Relaxed surfaces of Er3TbBr6 (P2/m)

Miller indices refer to the conventional cell with roughly a = 16.1 Å, b = 3.9 Å, c = 10.6 Å, beta = 119.4°. A slab's termination, or an adsorbate's site, needn't be the most stable one. Unless it was free, the lattice is the bulk crystal's, which may come from another functional.

A (001) slab (24 Br, 12 Er and 4 Tb atoms), relaxed in r2SCAN+rVV10:
40
Lattice="3.8417 0 0 0 16.304 0 0 0 34.0854" pbc="T T F"
Br 0 6.568 7.954
Br 1.921 14.637 8.054
Br 1.921 3.097 9.925
Tb 1.921 5.892 9.904
Br 0 11.275 9.932
Er 0 14.027 9.973
Br 0 0.171 11.257
Br 1.921 8.344 11.267
Er 0 3.719 12.029
Er 1.921 11.875 12.047
Er 0 6.829 12.865
Er 1.921 14.969 12.872
Br 1.921 2.201 13.507
Br 0 10.373 13.518
Br 1.921 7.462 14.875
Br 0 15.6 14.881
Tb 1.921 4.592 15.075
Er 0 12.759 15.055
Br 0 10.474 16.909
Br 1.921 2.31 16.962
Br 1.921 13.554 17.123
Br 0 5.39 17.177
Er 0 3.105 19.03
Tb 1.921 11.272 19.01
Br 0 0.264 19.205
Br 1.921 8.403 19.21
Br 0 5.491 20.568
Br 1.921 13.663 20.578
Er 1.921 0.895 21.214
Er 0 9.035 21.22
Er 1.921 3.989 22.038
Er 0 12.146 22.056
Br 1.921 7.52 22.818
Br 0 15.693 22.828
Er 0 1.837 24.112
Br 0 4.59 24.154
Tb 1.921 9.972 24.181
Br 1.921 12.767 24.16
Br 1.921 1.227 26.032
Br 0 9.296 26.131

A (100) slab (12 Br, 6 Er and 2 Tb atoms), relaxed in r2SCAN+rVV10 with the first 8 atoms held:
20
Lattice="3.8417 0 0 0 10.6222 0 0 0 28.8056" pbc="T T F"
Er 1.921 5.429 11.98
Er 0 8.498 12.739
Br 1.921 0.055 13.096
Br 0 5.989 14.026
Br 1.921 3.087 14.74
Br 0 8.96 15.654
Tb 1.921 0.551 16.021
Er 0 3.651 16.799
Br 0 7.152 7.623
Br 1.921 3.274 7.709
Er 0 4.775 9.069
Er 1.921 7.702 9.751
Br 0 9.774 10.16
Br 0 3.315 11.431
Br 1.921 5.763 17.32
Br 1.921 9.909 18.644
Er 0 1.366 19.042
Tb 1.921 4.344 19.753
Br 0 5.924 21.102
Br 1.921 1.904 21.172

A (20-1) slab (24 Br, 12 Er and 4 Tb atoms), relaxed in r2SCAN+rVV10:
40
Lattice="3.8417 0 0 0 19.2945 0 0 0 28.7914" pbc="T T F"
Br 0 4.084 7.716
Br 1.921 13.725 7.692
Br 0 0.529 7.874
Br 1.921 10.168 7.855
Er 0 12.005 8.944
Er 1.921 2.356 8.955
Br 1.921 6.855 9.009
Br 0 16.571 8.991
Er 0 5.116 10.375
Tb 1.921 14.799 10.371
Tb 1.921 9.353 10.612
Er 0 19.035 10.616
Br 0 7.577 11.994
Br 1.921 17.287 11.978
Er 1.921 2.472 12.128
Er 0 12.118 12.14
Br 0 4.364 13.094
Br 1.921 14.021 13.108
Br 0 0.71 13.294
Br 1.921 10.362 13.311
Br 1.921 6.545 15.48
Br 0 16.198 15.497
Br 1.921 2.886 15.684
Br 0 12.544 15.697
Er 0 4.79 16.651
Er 1.921 14.435 16.663
Br 0 9.33 16.797
Br 1.921 18.915 16.813
Tb 1.921 7.554 18.179
Er 0 17.166 18.175
Tb 1.921 2.108 18.42
Er 0 11.791 18.417
Br 0 0.336 19.801
Er 0 4.902 19.847
Br 1.921 10.052 19.782
Er 1.921 14.552 19.836
Br 1.921 6.739 20.936
Br 0 16.378 20.918
Br 1.921 3.182 21.099
Br 0 12.824 21.076

A (10-1) slab (24 Br, 12 Er and 4 Tb atoms), relaxed in r2SCAN+rVV10 with the first 30 atoms held:
40
Lattice="3.8417 0 0 0 14.3603 0 0 0 38.4361" pbc="T T F"
Br 1.921 3.037 12.526
Er 0 0.912 12.723
Br 1.921 9.175 12.967
Tb 1.921 12.142 12.99
Br 0 6.168 13.358
Br 1.921 0.101 14.68
Er 0 8.444 15.051
Br 0 11.394 15.104
Er 1.921 5.347 15.313
Br 0 3.234 15.508
Br 0 9.272 17.745
Er 1.921 7.16 17.94
Br 0 1.113 18.149
Er 0 4.063 18.203
Br 1.921 12.405 18.574
Br 0 6.339 19.895
Tb 1.921 0.365 20.264
Br 1.921 3.332 20.287
Er 0 11.595 20.531
Br 1.921 9.469 20.728
Br 1.921 1.184 22.985
Er 0 13.419 23.182
Br 1.921 7.322 23.426
Tb 1.921 10.289 23.449
Br 0 4.315 23.818
Br 1.921 12.608 25.139
Er 0 6.59 25.51
Br 0 9.541 25.564
Er 1.921 3.494 25.773
Br 0 1.381 25.968
Br 1.921 14.246 8.094
Br 0 3.85 8.822
Tb 1.921 2.064 9.872
Er 0 13.402 10.134
Br 1.921 11.298 10.209
Er 1.921 5.354 28.344
Br 0 7.444 28.27
Er 0 2.378 28.572
Br 1.921 0.65 29.622
Br 0 4.478 30.376

A (111) slab (48 Br, 24 Er and 8 Tb atoms), relaxed in r2SCAN+rVV10:
80
Lattice="11.2955 0 0 4.9694 15.51 0 0 0 27.4575" pbc="T T F"
Br 2.09 0.602 7.327
Br 8.652 4.646 7.288
Br 5.817 7.772 7.382
Br 10.395 8.084 7.425
Br 5.577 12.524 7.408
Br 8.551 0.737 7.835
Tb 15.967 14.917 8.621
Er 6.66 3.377 8.706
Er 8.13 6.99 8.691
Er 14.638 11.541 8.659
Er 4.606 5.835 8.953
Er 12.53 13.832 8.978
Er 2.989 2.562 9.133
Br 13.594 8.889 9.117
Tb 11.137 10.33 9.13
Br 5.254 0.927 9.226
Br 1.918 5.103 9.595
Br 9.919 12.822 9.696
Br 8.248 9.555 9.916
Br 11.458 1.985 9.979
Br 6.191 14.145 10.909
Br 9.457 6.149 10.974
Br 4.698 10.852 11.074
Br 7.882 2.878 11.161
Br 4.362 6.996 11.507
Br 12.325 14.811 11.639
Er 6.71 5.408 11.807
Er 13.426 9.917 11.911
Tb 14.766 13.35 11.871
Er 5.245 2.055 11.953
Er 3.184 4.494 12.199
Er 11.227 12.242 12.238
Tb 9.868 8.852 12.342
Er 1.68 1.165 12.37
Br 12.292 7.354 12.54
Br 8.958 15.069 12.624
Br 11.878 3.679 13.032
Br 8.643 11.341 13.076
Br 10.276 0.433 13.216
Br 7.149 7.994 13.154
Br 8.138 4.685 14.241
Br 4.939 12.634 14.303
Br 6.536 1.44 14.426
Br 3.445 9.287 14.381
Br 3.13 5.56 14.833
Br 11.092 13.274 14.918
Er 5.438 3.954 15.088
Tb 13.515 11.776 15.115
Er 12.156 8.387 15.219
Er 3.935 0.624 15.259
Er 1.874 3.063 15.504
Er 9.957 10.711 15.546
Tb 8.617 7.279 15.587
Er 5.378 15.22 15.65
Br 11.059 5.817 15.818
Br 7.726 13.632 15.951
Br 10.532 2.24 16.297
Br 7.39 9.777 16.384
Br 5.897 6.483 16.548
Br 13.927 14.48 16.484
Br 6.956 3.134 17.479
Br 3.84 11.073 17.541
Br 13.464 7.806 17.761
Br 5.201 0.015 17.863
Br 1.864 4.191 18.231
Er 4.129 2.556 18.324
Tb 12.246 10.298 18.328
Br 9.79 11.739 18.34
Er 10.854 6.797 18.479
Er 7.482 14.794 18.504
Er 11.754 1.742 18.751
Tb 7.416 5.711 18.837
Er 8.746 9.088 18.799
Er 15.253 13.638 18.767
Br 9.864 4.381 19.622
Br 6.511 8.104 20.049
Br 12.988 12.545 20.033
Br 5.029 4.517 20.13
Br 6.271 12.856 20.075
Br 9.762 0.472 20.17

A (111) slab (48 Br, 24 Er and 8 Tb atoms), relaxed in r2SCAN+rVV10:
80
Lattice="11.2955 0 0 4.9694 15.51 0 0 0 27.4575" pbc="T T F"
Br 2.097 0.598 7.335
Br 8.673 4.628 7.313
Br 5.481 12.563 7.335
Br 5.819 7.776 7.375
Br 10.387 8.08 7.434
Br 8.561 0.709 7.816
Tb 15.98 14.949 8.632
Er 6.65 3.384 8.708
Er 8.117 6.974 8.702
Er 14.608 11.544 8.672
Er 4.614 5.849 8.962
Er 12.483 13.849 8.991
Er 2.994 2.574 9.138
Br 13.589 8.89 9.115
Tb 11.12 10.323 9.135
Br 5.261 0.926 9.225
Br 1.919 5.111 9.592
Br 9.9 12.817 9.696
Br 8.253 9.549 9.922
Br 11.452 1.995 9.979
Br 6.195 14.139 10.896
Br 9.455 6.147 10.986
Br 4.698 10.835 11.057
Br 7.873 2.884 11.163
Br 4.352 7.007 11.517
Br 12.332 14.807 11.644
Er 6.708 5.424 11.81
Er 13.435 9.886 11.911
Tb 14.765 13.329 11.868
Er 5.232 2.074 11.955
Er 3.169 4.509 12.203
Er 11.246 12.224 12.233
Er 1.684 1.166 12.371
Tb 9.866 8.854 12.355
Br 12.286 7.341 12.558
Br 8.961 15.076 12.613
Br 11.873 3.672 13.04
Br 8.648 11.353 13.071
Br 10.285 0.419 13.207
Br 7.141 8.008 13.168
Br 8.129 4.7 14.251
Br 4.947 12.62 14.29
Br 6.541 1.446 14.418
Br 3.44 9.275 14.386
Br 3.127 5.552 14.844
Br 11.097 13.287 14.9
Er 5.435 3.952 15.086
Tb 13.518 11.775 15.103
Er 12.137 8.404 15.224
Er 3.95 0.609 15.254
Er 1.886 3.044 15.503
Er 9.948 10.742 15.547
Tb 8.618 7.3 15.589
Er 5.38 15.204 15.647
Br 11.052 5.821 15.814
Br 7.736 13.621 15.94
Br 10.541 2.234 16.295
Br 7.39 9.793 16.4
Br 13.929 14.481 16.472
Br 5.893 6.49 16.562
Br 6.962 3.124 17.478
Br 3.835 11.079 17.536
Br 13.484 7.812 17.761
Br 5.2 0.007 17.866
Br 1.858 4.192 18.232
Er 4.125 2.545 18.319
Tb 12.263 10.306 18.323
Br 9.795 11.738 18.343
Er 10.9 6.779 18.466
Er 7.474 14.779 18.496
Er 11.764 1.734 18.749
Tb 7.404 5.679 18.826
Er 8.775 9.084 18.785
Er 15.267 13.655 18.755
Br 9.854 4.409 19.641
Br 12.996 12.548 20.023
Br 9.742 0.49 20.145
Br 5.022 4.52 20.122
Br 6.607 8.065 20.123
Br 6.269 12.852 20.083

A (310) slab (48 Br, 24 Er and 8 Tb atoms), relaxed in r2SCAN+rVV10:
80
Lattice="10.6222 0 0 2.5055 18.242 0 0 0 28.1414" pbc="T T F"
Br 8.776 0.441 7.434
Br 4.788 9.559 7.398
Br 10.034 4.067 8.024
Br 5.918 13.404 8.047
Br 2.918 4.964 8.972
Er 3.476 7.728 8.961
Br 9.415 14.092 9.011
Er 10.002 16.85 9.018
Br 5.897 2.814 9.237
Br 1.75 11.961 9.237
Tb 4.461 11.393 9.542
Er 8.562 2.241 9.568
Tb 11.083 5.881 10.055
Er 7.013 15.039 10.098
Er 5.377 0.411 10.538
Er 1.35 9.518 10.508
Br 5.599 6.834 10.587
Br 12.141 15.944 10.609
Br 10.658 1.143 11.005
Br 6.622 10.334 11.003
Br 8.788 4.398 11.383
Br 4.781 13.566 11.427
Br 9.813 7.933 11.519
Br 5.742 17.051 11.536
Br 3.137 2.483 11.864
Er 3.485 5.345 11.861
Br 9.645 11.614 11.897
Er 10.041 14.446 11.875
Tb 4.397 8.834 12.336
Er 10.963 17.913 12.356
Tb 0.58 3.468 12.916
Er 7.128 12.607 12.931
Br 5.98 0.724 13.244
Br 1.877 9.849 13.25
Er 1.263 7.066 13.443
Er 7.852 16.187 13.442
Br 5.672 4.408 13.468
Br 12.222 13.518 13.476
Br 2.542 16.946 13.944
Br 6.63 7.881 13.974
Br 9.004 1.904 14.167
Br 4.974 11.081 14.197
Er 3.748 2.719 14.699
Br 9.961 5.377 14.673
Er 10.287 11.84 14.7
Br 5.917 14.509 14.666
Br 9.653 9.061 14.897
Br 5.64 18.178 14.892
Tb 4.431 6.317 15.225
Er 11.011 15.42 15.211
Tb 0.614 0.951 15.805
Er 7.176 10.114 15.785
Br 8.493 16.413 16.244
Er 1.526 4.44 16.281
Br 1.874 7.302 16.277
Er 8.098 13.581 16.266
Br 5.82 1.852 16.623
Br 1.774 10.976 16.606
Br 2.735 14.46 16.715
Br 6.845 5.387 16.758
Br 4.975 8.642 17.136
Br 11.517 17.693 17.138
Br 5.998 12.083 17.533
Er 3.661 0.267 17.634
Br 10.034 2.951 17.554
Er 10.257 9.374 17.604
Er 11.126 12.988 18.044
Tb 4.55 3.904 18.087
Er 7.071 7.543 18.573
Tb 3.056 16.634 18.6
Br 9.736 6.971 18.905
Br 5.767 16.066 18.905
Er 8.137 11.177 19.123
Br 8.724 13.935 19.131
Er 1.535 2.057 19.181
Br 2.093 4.821 19.17
Br 5.6 5.718 20.117
Br 12.221 14.623 20.095
Br 0.223 0.225 20.743
Br 6.857 9.344 20.708

A (11-2) slab (48 Br, 24 Er and 8 Tb atoms), relaxed in r2SCAN+rVV10:
80
Lattice="13.1098 0 0 4.2817 14.2353 0 0 0 27.6881" pbc="T T F"
Br 0.952 2.277 7.049
Br 9.75 9.334 7.11
Br 5.481 2.642 8.282
Br 14.144 9.601 8.382
Br 9.512 0.621 8.825
Er 12.376 1.017 8.825
Br 5.121 7.728 8.824
Er 7.974 8.12 8.831
Br 7.775 13.474 8.831
Br 12.152 6.355 8.855
Tb 2.78 1.958 9.153
Er 11.497 9.036 9.232
Er 5.987 5.145 9.507
Tb 14.677 12.23 9.484
Br 2.999 4.832 9.636
Br 11.638 11.871 9.604
Er 9.702 5.695 9.933
Er 5.322 12.825 9.901
Br 11.453 3.052 10.626
Br 7.093 10.143 10.634
Br 7.946 3.606 10.752
Br 3.591 10.726 10.75
Er 9.896 0.881 11.729
Er 5.519 7.992 11.739
Br 3.413 1.918 11.898
Br 12.079 8.968 11.94
Br 7.119 0.318 12.061
Tb 13.561 1.581 12.089
Br 2.738 7.448 12.051
Er 9.139 8.653 12.124
Er 3.734 4.846 12.5
Tb 12.432 11.928 12.504
Br 5.763 13.151 12.639
Br 13.959 4.447 12.709
Br 10.154 6.02 12.662
Br 9.506 11.485 12.711
Er 7.317 5.584 12.837
Er 16.032 12.726 12.818
Br 5.754 3.399 13.822
Br 14.511 10.505 13.825
Br 9.236 2.651 13.863
Br 4.883 9.757 13.866
Er 7.715 0.431 14.87
Er 3.32 7.573 14.851
Br 4.874 0.006 15.049
Br 1.131 1.672 14.977
Br 13.593 7.137 15.026
Br 9.788 8.71 14.979
Tb 11.314 1.228 15.184
Er 6.902 8.311 15.188
Er 1.498 4.504 15.564
Br 7.898 5.708 15.637
Tb 10.186 11.576 15.599
Br 16.628 12.838 15.628
Br 11.667 4.188 15.748
Br 7.224 11.239 15.79
Er 5.118 5.165 15.949
Er 13.85 12.275 15.959
Br 7.045 2.431 16.938
Br 15.8 9.551 16.936
Br 3.543 3.014 17.054
Br 12.293 10.105 17.062
Er 5.314 0.331 17.787
Er 14.044 7.461 17.755
Br 12.109 1.285 18.084
Br 7.638 8.325 18.052
Tb 9.069 0.926 18.204
Er 4.65 8.011 18.181
Er 12.249 4.121 18.457
Tb 7.857 11.199 18.535
Br 11.594 6.801 18.833
Er 2.663 5.037 18.857
Br 5.516 5.429 18.864
Er 11.371 12.14 18.863
Br 14.235 12.536 18.863
Br 7.143 13.918 18.858
Br 9.603 3.556 19.306
Br 5.155 10.515 19.406
Br 13.996 3.823 20.578
Br 9.685 10.879 20.639

A (31-3) slab (60 Br, 30 Er and 10 Tb atoms), relaxed in r2SCAN+rVV10:
100
Lattice="14.3603 0 0 -1.8533 15.5636 0 0 0 29.9603" pbc="T T F"
Br 1.824 1.591 7.421
Br 8.076 9.324 7.512
Br -0.006 6.283 8.622
Br 6.242 14.058 8.645
Er 0.798 3.551 9.07
Er 7.05 11.341 9.091
Br 1.266 13.095 9.406
Br 9.237 5.364 9.526
Br 11.351 8.28 9.627
Br 5.177 0.456 9.666
Tb 2.289 0.285 9.858
Er 8.531 8.074 9.935
Tb 12.092 5.32 10.043
Er 4.022 13.106 10.069
Br 2.929 5.035 10.177
Br 9.176 12.787 10.218
Br 5.965 7.128 10.363
Br 12.224 14.853 10.385
Er 13.305 1.854 11.044
Er 5.198 9.681 11.066
Br 8.215 1.456 11.241
Br 0.11 9.261 11.227
Er 0.852 6.502 11.44
Er 7.107 14.268 11.475
Br 11.203 3.52 12.006
Br 3.09 11.349 12.001
Tb 2.192 3.189 12.295
Br 5.164 3.192 12.271
Er 8.412 10.993 12.336
Br 11.347 11.004 12.272
Er 5.915 0.399 12.53
Tb 12.147 8.177 12.525
Br 2.916 0.302 12.6
Br 9.116 8.123 12.636
Br 11.147 0.067 12.722
Br 3.052 7.881 12.692
Er 13.43 4.767 13.427
Er 5.307 12.575 13.447
Br -0.1 2.034 13.665
Br 6.147 9.845 13.683
Br 8.18 4.339 13.813
Br 0.066 12.142 13.824
Er 9.025 1.609 13.989
Er 0.914 9.409 13.984
Br 11.331 6.344 14.549
Br 3.224 14.174 14.542
Tb 2.224 6.06 14.832
Br 5.185 6.064 14.796
Br 11.37 13.869 14.807
Er 8.449 13.838 14.856
Er 5.912 3.231 15.105
Tb 12.136 11.01 15.128
Br 2.99 3.2 15.154
Br 9.175 11.006 15.164
Br 11.137 2.895 15.418
Br 3.029 10.726 15.411
Er 13.447 7.66 15.976
Er 5.336 15.46 15.971
Br -0.066 4.928 16.136
Br 6.18 12.73 16.147
Br 8.214 7.225 16.277
Br 0.1 15.035 16.295
Er 9.054 4.495 16.513
Er 0.931 12.302 16.534
Br 5.066 1.439 17.238
Br 5.245 8.946 17.324
Br 11.309 9.188 17.269
Er 10.298 1.107 17.43
Br 13.298 1.204 17.361
Tb 2.214 8.893 17.435
Er 5.948 6.077 17.624
Br 3.013 6.065 17.689
Br 9.196 13.877 17.689
Tb 12.168 13.88 17.665
Br 11.27 5.721 17.959
Br 3.158 13.55 17.955
Er 7.253 2.802 18.486
Er -0.852 10.567 18.52
Br 7.998 0.05 18.719
Br -0.11 7.808 18.733
Er 9.163 7.388 18.894
Er 1.055 15.216 18.917
Br 2.136 2.216 19.576
Br 8.395 9.941 19.598
Br 5.184 4.282 19.742
Br 11.431 12.034 19.783
Er 10.338 3.963 19.891
Tb 2.268 11.749 19.917
Er 5.829 8.995 20.025
Tb 13.925 1.221 20.102
Br 11.037 1.049 20.294
Br 3.009 8.789 20.333
Br 5.123 11.705 20.435
Br 13.094 3.975 20.555
Er 7.311 5.728 20.869
Er -0.798 13.518 20.89
Br 8.119 3.011 21.315
Br 0.006 10.786 21.338
Br 6.284 7.745 22.449
Br -1.824 15.478 22.539

A (30-1) slab (24 Br, 12 Er and 4 Tb atoms), relaxed in r2SCAN+rVV10 with the first 18 atoms held:
40
Lattice="3.8417 0 0 0 27.6405 0 0 0 29.5832" pbc="T T F"
Er 0 6.633 12.816
Br 1.921 25.223 12.949
Br 1.921 17.382 13.124
Br 1.921 13.936 13.262
Br 1.921 4.577 13.625
Br 1.921 1.131 13.763
Br 1.921 20.931 13.938
Er 0 11.881 14.071
Er 0 18.92 14.604
Er 1.921 8.855 14.988
Tb 1.921 15.858 15.522
Br 0 6.839 15.645
Br 0 26.643 15.862
Br 0 23.258 15.982
Br 0 13.769 16.339
Br 0 10.384 16.459
Br 0 2.548 16.676
Tb 1.921 21.169 16.798
Br 1.921 26.465 7.649
Br 1.921 2.37 8.463
Er 0 0.39 9.199
Br 0 23.077 9.821
Tb 1.921 25.129 10.137
Br 0 8.157 10.39
Br 0 4.737 10.538
Br 0 11.632 11.225
Tb 1.921 2.661 11.356
Er 1.921 9.62 11.92
Er 0 27.27 12.3
Er 1.921 0.49 17.314
Er 0 18.145 17.694
Er 0 25.14 18.259
Br 1.921 16.14 18.402
Br 1.921 23.099 19.068
Br 1.921 19.617 19.233
Er 0 2.579 19.449
Br 1.921 4.57 19.821
Er 1.921 27.377 20.397
Br 0 25.397 21.124
Br 0 1.317 21.931

A (30-2) slab (36 Br, 18 Er and 6 Tb atoms), relaxed in r2SCAN+rVV10 with the first 38 atoms held:
60
Lattice="3.8417 0 0 0 32.3134 0 0 0 33.2593" pbc="T T F"
Br 1.921 9.415 12.338
Er 0 20.394 12.371
Br 0 12.454 12.929
Br 1.921 29.683 12.88
Br 1.921 5.94 13.426
Br 0 23.168 13.376
Er 0 8.014 13.928
Er 0 15.229 13.935
Br 1.921 26.208 13.967
Br 0 0.062 14.681
Tb 1.921 11.062 14.688
Er 1.921 18.244 14.689
Br 0 20.306 15.188
Br 1.921 3.034 15.284
Br 1.921 13.862 15.67
Br 0 28.904 15.766
Tb 1.921 5.834 16.266
Br 0 16.834 16.273
Er 1.921 30.966 16.265
Er 0 1.667 17.019
Er 0 8.882 17.026
Br 1.921 23.002 16.986
Br 1.921 10.957 17.528
Br 0 26.042 17.577
Br 0 4.442 18.025
Br 1.921 19.527 18.074
Br 1.921 7.482 18.616
Er 0 21.602 18.576
Er 0 28.816 18.583
Br 0 13.65 19.329
Tb 1.921 24.65 19.336
Er 1.921 31.831 19.337
Br 0 1.58 19.836
Br 1.921 16.621 19.932
Br 1.921 27.449 20.318
Br 0 10.178 20.414
Tb 1.921 19.421 20.914
Br 0 30.421 20.921
Br 1.921 28.125 7.672
Br 1.921 24.652 8.696
Er 0 26.668 9.327
Br 0 31.626 9.618
Br 0 18.745 10.039
Tb 1.921 29.604 10.067
Br 1.921 21.749 10.63
Br 0 15.329 11.07
Tb 1.921 24.541 11.593
Er 1.921 17.36 11.655
Er 0 27.572 12.398
Er 1.921 12.291 20.895
Er 0 22.487 21.634
Er 0 15.278 21.696
Br 1.921 24.53 22.223
Br 0 18.04 22.681
Er 0 10.304 23.186
Br 1.921 21.113 23.258
Br 1.921 8.339 23.659
Er 1.921 13.185 23.948
Br 0 15.187 24.575
Br 0 11.699 25.582

A (211) slab (48 Br, 24 Er and 8 Tb atoms), relaxed in r2SCAN+rVV10 with the first 32 atoms held:
80
Lattice="11.2955 0 0 6.276 17.3107 0 0 0 27.642" pbc="T T F"
Br 12.238 5.214 11.41
Tb 14.837 11.19 11.779
Br 12.452 12.734 11.813
Er 11.268 10.122 11.945
Br 7.119 5.851 12.093
Br 12.848 16.467 12.124
Br 8.081 2.382 12.57
Br 8.669 9.113 12.582
Er 10.25 15.449 12.755
Br 9.069 12.845 12.895
Er 6.71 14.388 12.94
Er 5.378 1.477 13.234
Br 3.019 3.019 13.279
Er 1.839 0.416 13.419
Br 3.419 6.752 13.592
Br 15.303 13.482 13.604
Br 16.812 16.709 14.05
Br 4.969 10.014 14.081
Er 12.116 5.743 14.229
Br 10.932 3.13 14.361
Tb 8.547 4.675 14.395
Tb 13.53 9.106 14.73
Br 11.145 10.65 14.764
Er 9.961 8.038 14.896
Br 5.812 3.767 15.044
Br 11.541 14.383 15.075
Br 6.774 0.298 15.521
Br 7.362 7.029 15.533
Er 8.943 13.365 15.706
Br 7.762 10.761 15.846
Er 5.404 12.304 15.891
Br 1.712 0.935 16.23
Br 5.607 11.303 7.23
Br 7.159 14.836 7.895
Br 13.53 7.423 8.276
Er 14.673 10.151 8.355
Br 13.673 14.923 8.398
Br 7.216 1.568 8.515
Tb 11.301 9.028 8.674
Br 8.744 7.921 8.878
Tb 16.081 13.407 8.932
Er 12.594 12.407 9.044
Br 4.476 4.65 9.404
Br 9.316 4.394 9.631
Br 9.976 11.312 9.597
Er 5.326 0.069 9.794
Br 10.308 14.851 9.847
Er 8.001 16.437 10.061
Er 6.79 3.543 10.435
Er 3.273 2.411 10.534
Br 4.706 8.851 10.541
Br 16.483 15.651 10.754
Br 0.596 1.506 10.995
Br 6.277 12.168 11.032
Tb 9.828 6.751 11.35
Er 13.422 7.845 11.271
Er 10.384 16.734 16.265
Er 6.816 15.641 16.36
Br 2.046 4.652 16.648
Br 13.967 11.456 16.604
Br 3.805 7.862 16.966
Er 10.663 3.729 17.115
Br 15.522 14.678 17.081
Tb 7.165 2.639 17.232
Tb 12.217 7.076 17.603
Er 8.622 6.052 17.855
Br 9.807 8.615 17.85
Br 4.573 1.727 17.979
Br 10.206 12.165 18.079
Br 9.519 1.424 18.179
Er 4.038 10.142 18.637
Er 7.536 11.163 18.569
Br 11.393 15.58 18.76
Er 8.912 14.441 18.92
Br 6.573 4.729 19.065
Er 5.537 13.519 19.304
Br 6.796 16.133 19.36
Br 6.325 8.921 19.681
Br 13.015 8.899 19.706
Br 14.813 12.156 20.527

A (21-2) slab (48 Br, 24 Er and 8 Tb atoms), relaxed in r2SCAN+rVV10 with the first 33 atoms held:
80
Lattice="13.1098 0 0 2.0301 14.2161 0 0 0 30.6428" pbc="T T F"
Br 11.718 5.436 12.383
Br 4.876 1.278 12.607
Br 12.337 0.008 13.398
Br 7.526 10.066 13.621
Tb 7.927 13.005 13.608
Br 3.532 4.635 13.664
Er 14.131 8.959 13.773
Er 11.565 13.805 13.787
Br 7.01 3.939 13.882
Er 4.634 9.74 13.935
Br 5.008 12.667 13.904
Br 11.329 8.53 14.163
Br 5.662 7.294 14.937
Br 11.984 3.157 15.197
Er 12.358 6.084 15.165
Br 9.982 11.884 15.219
Er 5.427 2.018 15.314
Er 2.861 6.865 15.328
Br 13.459 11.189 15.436
Tb 9.065 2.818 15.493
Br 9.466 5.758 15.48
Br 2.625 1.6 15.703
Br 10.085 0.329 16.494
Br 5.274 10.387 16.717
Tb 5.675 13.327 16.704
Br 1.281 4.957 16.761
Er 11.879 9.28 16.869
Er 9.314 14.127 16.883
Br 4.758 4.261 16.978
Er 2.382 10.061 17.031
Br 2.757 12.988 17
Br 9.078 8.851 17.259
Br 3.411 7.616 18.034
Br 11.676 2.014 7.275
Br 5.144 9.452 8.871
Br 1.056 4.909 9.257
Er 10.034 1.306 9.378
Br 7.179 0.893 9.459
Tb 13.33 2.229 9.527
Br 3.182 13.774 9.665
Br 9.588 9.901 9.991
Tb 10.149 12.684 10.599
Br 9.078 3.588 10.776
Er 3.375 8.595 10.81
Br 7.077 12.397 10.767
Er 13.839 13.284 10.836
Er 6.96 9.589 10.941
Br 13.678 8.183 10.995
Br 7.614 6.903 11.161
Er 1.526 5.697 11.983
Br 1.143 2.74 12.169
Br 2.561 10.9 12.233
Br 12.134 11.43 12.167
Er 7.68 1.659 12.262
Er 5.169 6.501 12.334
Tb 11.255 2.5 12.373
Er 3.087 2.397 18.314
Br 9.675 3.492 18.323
Er 10.168 6.391 18.263
Er 13.72 7.216 18.378
Br 7.783 12.174 18.419
Br 7.176 6.183 18.479
Br 11.326 11.655 18.484
Tb 6.743 3.197 18.702
Br 0.604 1.987 19.412
Br 7.705 0.677 19.679
Tb 3.347 13.504 19.718
Er 4.882 0.268 19.833
Er 9.617 9.811 19.808
Br 3.184 10.645 19.825
Br 12.305 5.299 19.854
Er 13.274 10.379 20.023
Br 13.789 13.078 20.738
Br 7.156 9.284 20.982
Er 8.11 6.675 21.065
Br 14.223 8.004 21.178
Er 11.38 7.583 21.255
Br 7.247 4.078 21.455
Br 5.206 13.604 21.81
Br 9.692 6.858 23.317
